Relaxed structures from a DFT study of N2H4 adsorbed on fluorinated monoclinic HfO2(-111), with 18.3 F per nm²

They can include metastable forms and reference structures, such as a clean host or a free molecule. Learned potentials proposed many of the starting structures, and made any amorphous part.

A slab (F48H4Hf36N2O48), relaxed in r2SCAN+rVV10 with the first 48 atoms held:
138
Lattice="11.8704 0 0 -4.9449 11.0328 0 0 0 28" pbc="T T F"
F 9.338 1.95 5.002
F 3.736 5.632 5
F -1.868 9.308 5
F 6.496 1.331 5.55
F 0.893 5.012 5.549
F 7.156 8.689 5.55
F 2.478 2.905 5.79
F 8.741 6.584 5.793
F 3.136 10.257 5.793
F -0.059 2.375 5.91
F 6.208 6.051 5.912
F 0.603 9.726 5.913
F 7.902 3.656 6.112
F 2.297 7.333 6.113
F -3.308 11.009 6.113
F 10.588 0.273 6.436
F 4.982 3.952 6.436
F -0.624 7.63 6.437
O 4.238 0.622 6.831
Hf 9.644 2.478 6.787
O -1.368 4.301 6.831
Hf 4.039 6.155 6.787
O 4.898 7.978 6.832
Hf -1.566 9.832 6.787
Hf 6.326 0.195 7.047
Hf 0.721 3.875 7.045
Hf 6.986 7.552 7.046
Hf 3.796 2.488 7.232
Hf -1.809 6.166 7.234
Hf 4.457 9.844 7.234
F 8.348 0.873 7.5
F 2.743 4.551 7.499
F -2.862 8.229 7.502
Hf 0.484 0.349 7.714
Hf 6.749 4.027 7.713
Hf 1.143 7.705 7.713
F 1.806 2.053 7.871
O 5.873 2.157 7.941
F 8.072 5.729 7.873
O 0.267 5.835 7.941
F 2.467 9.407 7.875
O 6.533 9.512 7.942
O -0.677 2.062 8.205
O 5.588 5.74 8.205
O -0.017 9.419 8.206
O 8.494 3.226 8.455
O 2.889 6.904 8.455
O -2.716 10.583 8.455
O 3.811 2.913 9.173
O -1.79 6.587 9.17
O 4.473 10.266 9.178
O 6.608 0.212 9.502
O 0.999 3.882 9.493
O 7.263 7.558 9.482
O 0.208 0.249 9.823
O 6.483 3.927 9.817
O 0.868 7.602 9.816
Hf 5.481 1.984 10.106
Hf -0.091 5.648 10.093
Hf 6.16 9.329 10.111
O 4.204 0.421 10.27
Hf -0.295 2.316 10.309
O -1.4 4.1 10.264
Hf 5.971 5.99 10.284
O 4.871 7.77 10.261
Hf 0.375 9.676 10.303
O 9.623 1.685 10.525
Hf 8.544 3.481 10.498
O 4.022 5.367 10.509
Hf 2.922 7.147 10.51
O -1.569 9.034 10.538
Hf -2.679 10.812 10.508
Hf 8.369 0.101 10.727
Hf 2.763 3.813 10.734
Hf -2.857 7.48 10.707
O 1.781 1.843 10.966
O 8.026 5.53 10.981
O 2.414 9.2 10.979
O -3.96 9.25 11.335
O 7.241 1.91 11.356
O 1.639 5.581 11.352
O -1.177 6.514 11.639
O 4.459 2.892 11.66
O 5.074 10.175 11.672
O -0.242 2.597 12.348
O 5.978 6.191 12.342
O 0.423 9.976 12.354
O 2.618 0.007 12.617
O 8.835 3.707 12.632
O 3.307 7.407 12.585
O -3.233 7.289 12.838
F 0.163 0.069 12.932
O 2.355 3.624 12.866
F 0.801 7.42 12.926
O 3.009 10.939 12.882
Hf 1.486 1.764 13.023
Hf 7.734 5.45 13.071
Hf 2.141 9.099 13.082
F 6.412 3.698 13.228
F 6.195 8.544 13.332
F 5.474 1.331 13.428
F -0.147 4.873 13.375
Hf 7.645 1.923 13.499
O 9.652 1.482 13.577
Hf -1.182 6.926 13.582
Hf 4.367 3.302 13.683
Hf 1.89 5.599 13.749
Hf -3.616 9.254 13.725
Hf 5.154 10.62 13.665
O 3.957 5.213 13.925
O -1.523 8.825 13.887
Hf 4.843 6.996 14.026
Hf -0.726 10.684 14.061
Hf -1.397 3.241 14.209
F 3.171 1.77 14.366
F -2.407 5.482 14.391
F 3.928 9.127 14.357
F 0.411 2.159 14.702
F 6.612 5.885 14.691
F 1.039 9.527 14.708
F 2.654 7.12 14.88
F 8.447 3.249 14.954
F 0.165 6.569 15.021
F 6.667 10.148 14.986
F -2.773 10.649 14.966
F 7.196 1.055 15.174
F 8.18 8.067 15.22
F 1.795 4.457 15.261
F 5.217 3.148 15.388
F 5.121 7.515 15.836
F 4.536 0.138 15.86
N 9.58 0.282 15.928
F -0.94 4.05 15.879
H 8.573 0.435 16.023
N 10.22 1.568 16.148
H 11.18 1.393 16.43
H 4.936 10.64 16.628
H 9.763 2.066 16.91

A slab (F48H4Hf36N2O48), relaxed in r2SCAN+rVV10 with the first 48 atoms held:
138
Lattice="11.8704 0 0 -4.9449 11.0328 0 0 0 28" pbc="T T F"
F 9.338 1.95 5.002
F 3.736 5.632 5
F -1.868 9.308 5
F 6.496 1.331 5.55
F 0.893 5.012 5.549
F 7.156 8.689 5.55
F 2.478 2.905 5.79
F 8.741 6.584 5.793
F 3.136 10.257 5.793
F -0.059 2.375 5.91
F 6.208 6.051 5.912
F 0.603 9.726 5.913
F 7.902 3.656 6.112
F 2.297 7.333 6.113
F -3.308 11.009 6.113
F 10.588 0.273 6.436
F 4.982 3.952 6.436
F -0.624 7.63 6.437
O 4.238 0.622 6.831
Hf 9.644 2.478 6.787
O -1.368 4.301 6.831
Hf 4.039 6.155 6.787
O 4.898 7.978 6.832
Hf -1.566 9.832 6.787
Hf 6.326 0.195 7.047
Hf 0.721 3.875 7.045
Hf 6.986 7.552 7.046
Hf 3.796 2.488 7.232
Hf -1.809 6.166 7.234
Hf 4.457 9.844 7.234
F 8.348 0.873 7.5
F 2.743 4.551 7.499
F -2.862 8.229 7.502
Hf 0.484 0.349 7.714
Hf 6.749 4.027 7.713
Hf 1.143 7.705 7.713
F 1.806 2.053 7.871
O 5.873 2.157 7.941
F 8.072 5.729 7.873
O 0.267 5.835 7.941
F 2.467 9.407 7.875
O 6.533 9.512 7.942
O -0.677 2.062 8.205
O 5.588 5.74 8.205
O -0.017 9.419 8.206
O 8.494 3.226 8.455
O 2.889 6.904 8.455
O -2.716 10.583 8.455
O 3.814 2.911 9.171
O -1.794 6.595 9.167
O 4.474 10.272 9.185
O 6.614 0.212 9.508
O 0.999 3.878 9.476
O 7.258 7.562 9.494
O 0.209 0.252 9.822
O 6.482 3.927 9.816
O 0.871 7.61 9.815
Hf 5.493 1.979 10.107
Hf -0.096 5.649 10.084
Hf 6.149 9.34 10.133
O -1.4 4.101 10.25
O 4.203 0.424 10.258
Hf -0.286 2.317 10.291
Hf 5.975 5.992 10.289
O 4.869 7.771 10.279
Hf 0.375 9.682 10.298
O 9.634 1.689 10.545
Hf 8.537 3.479 10.492
O 4.028 5.361 10.517
Hf 2.921 7.138 10.505
O -1.568 9.041 10.545
Hf -2.679 10.822 10.513
Hf 2.759 3.805 10.723
Hf -2.86 7.486 10.711
Hf 8.381 0.113 10.75
O 1.767 1.85 10.978
O 8.024 5.527 10.993
O 2.43 9.2 10.984
O 1.632 5.574 11.327
O -3.954 9.26 11.344
O 7.251 1.909 11.364
O -1.175 6.525 11.628
O 4.45 2.873 11.653
O 5.072 10.187 11.701
O -0.247 2.616 12.334
O 0.437 10.003 12.343
O 5.996 6.214 12.351
O 2.623 0.039 12.622
O 8.881 3.71 12.597
O 3.259 7.331 12.588
O -3.225 7.287 12.847
F 0.158 0.09 12.931
O 2.363 3.635 12.856
F 0.802 7.445 12.916
O 3.041 10.972 12.92
Hf 1.485 1.777 13.057
F 6.418 3.712 13.117
Hf 7.742 5.445 13.091
Hf 2.152 9.111 13.053
F -0.104 4.922 13.319
F 5.5 1.332 13.43
F 6.231 8.562 13.352
Hf 7.625 1.933 13.586
Hf -1.168 6.967 13.565
Hf 4.388 3.308 13.656
Hf 1.928 5.629 13.72
Hf -3.606 9.272 13.732
Hf 5.17 10.645 13.74
O 9.665 1.518 13.856
O -1.511 8.856 13.864
Hf -1.395 3.349 14.024
O 3.983 5.206 13.953
Hf 4.86 6.997 14.016
Hf -0.714 10.705 14.062
F 3.954 9.037 14.211
F 3.189 1.799 14.378
F -2.338 5.471 14.366
F 0.331 2.118 14.681
F 6.617 5.886 14.7
F 1.067 9.544 14.691
F 8.33 3.385 14.884
F 2.677 7.105 14.91
F 0.151 6.579 15.012
F 6.716 10.178 15.005
F -2.743 10.668 14.966
F 7.233 1.06 15.241
F 1.748 4.47 15.218
F 8.225 8.075 15.221
F 5.348 3.133 15.303
F 5.167 7.595 15.806
F 4.569 0.157 15.854
F -1.13 3.73 15.86
N 4.455 10.712 15.975
H 3.445 10.789 16.089
H 4.715 9.815 16.391
H 10.932 0.822 16.59
H 9.477 1.568 16.637
N 9.957 0.698 16.85

A slab (F48H4Hf36N2O48), relaxed in r2SCAN+rVV10 with the first 48 atoms held:
138
Lattice="11.8704 0 0 -4.9449 11.0328 0 0 0 28" pbc="T T F"
F 9.338 1.95 5.002
F 3.736 5.632 5
F -1.868 9.308 5
F 6.496 1.331 5.55
F 0.893 5.012 5.549
F 7.156 8.689 5.55
F 2.478 2.905 5.79
F 8.741 6.584 5.793
F 3.136 10.257 5.793
F -0.059 2.375 5.91
F 6.208 6.051 5.912
F 0.603 9.726 5.913
F 7.902 3.656 6.112
F 2.297 7.333 6.113
F -3.308 11.009 6.113
F 10.588 0.273 6.436
F 4.982 3.952 6.436
F -0.624 7.63 6.437
O 4.238 0.622 6.831
Hf 9.644 2.478 6.787
O -1.368 4.301 6.831
Hf 4.039 6.155 6.787
O 4.898 7.978 6.832
Hf -1.566 9.832 6.787
Hf 6.326 0.195 7.047
Hf 0.721 3.875 7.045
Hf 6.986 7.552 7.046
Hf 3.796 2.488 7.232
Hf -1.809 6.166 7.234
Hf 4.457 9.844 7.234
F 8.348 0.873 7.5
F 2.743 4.551 7.499
F -2.862 8.229 7.502
Hf 0.484 0.349 7.714
Hf 6.749 4.027 7.713
Hf 1.143 7.705 7.713
F 1.806 2.053 7.871
O 5.873 2.157 7.941
F 8.072 5.729 7.873
O 0.267 5.835 7.941
F 2.467 9.407 7.875
O 6.533 9.512 7.942
O -0.677 2.062 8.205
O 5.588 5.74 8.205
O -0.017 9.419 8.206
O 8.494 3.226 8.455
O 2.889 6.904 8.455
O -2.716 10.583 8.455
O 3.813 2.917 9.183
O -1.79 6.59 9.172
O 4.472 10.273 9.167
O 6.599 0.207 9.493
O 1.009 3.889 9.507
O 7.265 7.556 9.477
O 0.212 0.255 9.816
O 6.475 3.93 9.822
O 0.877 7.605 9.816
Hf 5.489 1.985 10.132
Hf -0.112 5.657 10.108
Hf 6.17 9.327 10.084
O 4.866 7.779 10.249
O 4.208 0.416 10.278
Hf -0.285 2.327 10.297
O -1.402 4.101 10.258
Hf 5.979 5.995 10.291
Hf 0.37 9.67 10.29
O 9.642 1.686 10.546
Hf 8.531 3.467 10.513
O 4.029 5.367 10.545
Hf 2.932 7.157 10.492
O -1.577 9.039 10.518
Hf -2.683 10.816 10.506
Hf 8.351 0.131 10.711
Hf 2.776 3.791 10.749
Hf -2.846 7.483 10.724
O 1.769 1.846 10.983
O 8.033 5.528 10.977
O 2.419 9.205 10.993
O 7.256 1.905 11.343
O -3.973 9.252 11.327
O 1.646 5.587 11.364
O 5.091 10.203 11.629
O 4.413 2.832 11.7
O -1.155 6.55 11.654
O -0.223 2.649 12.342
O 6.019 6.294 12.333
O 0.392 9.893 12.351
O 8.888 3.716 12.622
O 3.276 7.388 12.597
O -2.345 11.011 12.588
O 3.04 10.965 12.847
F 0.142 0.091 12.917
O 2.382 3.618 12.918
F 6.423 3.769 12.93
O -3.242 7.313 12.857
Hf 1.492 1.757 13.053
Hf 7.751 5.455 13.056
F 0.813 7.391 13.118
Hf 2.138 9.123 13.091
F 6.162 8.601 13.32
F 5.571 1.208 13.353
F -0.105 5.011 13.43
Hf 2.021 5.611 13.585
Hf 5.098 10.645 13.565
Hf 7.605 1.918 13.732
Hf 4.51 3.29 13.739
Hf -1.217 6.987 13.658
Hf -3.676 9.307 13.721
O 9.7 1.501 13.864
O 4.061 5.196 13.856
Hf 4.871 7.028 14.024
O -1.622 8.885 13.952
Hf -0.745 10.676 14.017
Hf -1.374 3.351 14.062
F 3.293 1.684 14.213
F -2.416 5.477 14.378
F 3.927 9.15 14.366
F 0.406 2.189 14.691
F 6.599 5.798 14.68
F 1.012 9.565 14.7
F 2.725 7.063 14.883
F -2.927 10.784 14.911
F 6.057 2.826 15.004
F 8.468 3.314 14.966
F 6.416 10.258 15.013
F 7.565 0.721 15.22
F 1.628 4.736 15.239
F 8.015 8.15 15.219
F -0.259 6.812 15.305
F 4.507 0.241 15.807
F -1.036 3.835 15.854
F 5.135 7.408 15.86
N 3.8 3.362 15.976
H 2.79 3.434 16.094
H 4.064 2.468 16.394
H 5.33 4.511 16.583
H 3.874 5.254 16.629
N 4.356 4.386 16.844
